Relaxed crystal structures

MgGe2Te2 (P-3m1), relaxed in r2SCAN+rVV10:
{"group": "P-3m1", "cell": {"a": 4.26, "c": 8.882}, "sites": [["Mg", "1a", 0, 0, 0], ["Te", "2d", "1/3", "2/3", 0.1703], ["Ge", "2d", "1/3", "2/3", 0.4613]]}

Be4GeTe5 (P3m1), relaxed in r2SCAN+rVV10:
{"group": "P3m1", "cell": {"a": 4.021, "c": 16.825}, "sites": [["Ge", "1a", 0, 0, 0], ["Te", "1b", "1/3", "2/3", 0.0897], ["Be", "1b", "1/3", "2/3", 0.2354], ["Te", "1c", "2/3", "1/3", 0.2818], ["Be", "1c", "2/3", "1/3", 0.4279], ["Te", "1a", 0, 0, 0.4749], ["Be", "1a", 0, 0, 0.6209], ["Te", "1b", "1/3", "2/3", 0.6679], ["Be", "1b", "1/3", "2/3", 0.8133], ["Te", "1c", "2/3", "1/3", 0.8633]]}

Be4GeTe5 (P3m1), relaxed in HSEsol:
{"group": "P3m1", "cell": {"a": 3.994, "c": 16.647}, "sites": [["Ge", "1a", 0, 0, 0], ["Te", "1b", "1/3", "2/3", 0.09], ["Be", "1b", "1/3", "2/3", 0.2361], ["Te", "1c", "2/3", "1/3", 0.2824], ["Be", "1c", "2/3", "1/3", 0.4289], ["Te", "1a", 0, 0, 0.476], ["Be", "1a", 0, 0, 0.6224], ["Te", "1b", "1/3", "2/3", 0.6693], ["Be", "1b", "1/3", "2/3", 0.8151], ["Te", "1c", "2/3", "1/3", 0.865]]}

Zn4GeTe5 (P3m1), relaxed in r2SCAN+rVV10:
{"group": "P3m1", "cell": {"a": 4.282, "c": 17.667}, "sites": [["Ge", "1a", 0, 0, 0], ["Te", "1b", "1/3", "2/3", 0.0786], ["Zn", "1b", "1/3", "2/3", 0.2282], ["Te", "1c", "2/3", "1/3", 0.2776], ["Zn", "1c", "2/3", "1/3", 0.4271], ["Te", "1a", 0, 0, 0.4769], ["Zn", "1a", 0, 0, 0.6264], ["Te", "1b", "1/3", "2/3", 0.6759], ["Zn", "1b", "1/3", "2/3", 0.8247], ["Te", "1c", "2/3", "1/3", 0.8797]]}

Be2GeTe3 (R3m), relaxed in r2SCAN+rVV10:
{"group": "R3m", "cell": {"a": 4.048, "c": 61.267}, "sites": [["Ge", "3a", 0, 0, 0], ["Te", "3a", 0, 0, 0.3583], ["Ge", "3a", 0, 0, 0.7262], ["Te", "3a", 0, 0, 0.084], ["Be", "3a", 0, 0, 0.124], ["Te", "3a", 0, 0, 0.4699], ["Be", "3a", 0, 0, 0.5101], ["Te", "3a", 0, 0, 0.8561], ["Be", "3a", 0, 0, 0.8963], ["Te", "3a", 0, 0, 0.2423], ["Be", "3a", 0, 0, 0.2823], ["Te", "3a", 0, 0, 0.6292]]}

Be4GeTe5 (P63mc), relaxed in r2SCAN+rVV10:
{"group": "P6_3mc", "cell": {"a": 4.016, "c": 33.71}, "sites": [["Ge", "2b", "1/3", "2/3", 0.5], ["Te", "2a", 0, 0, 0.0449], ["Be", "2a", 0, 0, 0.1179], ["Te", "2b", "1/3", "2/3", 0.641], ["Be", "2b", "1/3", "2/3", 0.7139], ["Te", "2b", "1/3", "2/3", 0.2374], ["Be", "2b", "1/3", "2/3", 0.3103], ["Te", "2a", 0, 0, 0.3337], ["Be", "2a", 0, 0, 0.4063], ["Te", "2b", "1/3", "2/3", 0.9313]]}

Be4GeTe5 (P3m1), relaxed in r2SCAN+rVV10:
{"group": "P3m1", "cell": {"a": 4.019, "c": 33.518}, "sites": [["Ge", "1a", 0, 0, 0], ["Te", "1b", "1/3", "2/3", 0.0463], ["Ge", "1c", "2/3", "1/3", 0.1094], ["Te", "1a", 0, 0, 0.1547], ["Be", "1a", 0, 0, 0.2276], ["Te", "1b", "1/3", "2/3", 0.2512], ["Be", "1b", "1/3", "2/3", 0.3249], ["Te", "1a", 0, 0, 0.3488], ["Be", "1a", 0, 0, 0.4219], ["Te", "1c", "2/3", "1/3", 0.4456], ["Be", "1c", "2/3", "1/3", 0.5187], ["Te", "1b", "1/3", "2/3", 0.5425], ["Be", "1b", "1/3", "2/3", 0.6156], ["Te", "1a", 0, 0, 0.6393], ["Be", "1a", 0, 0, 0.7124], ["Te", "1c", "2/3", "1/3", 0.7362], ["Be", "1c", "2/3", "1/3", 0.8092], ["Te", "1b", "1/3", "2/3", 0.8331], ["Be", "1b", "1/3", "2/3", 0.9064], ["Te", "1c", "2/3", "1/3", 0.9319]]}
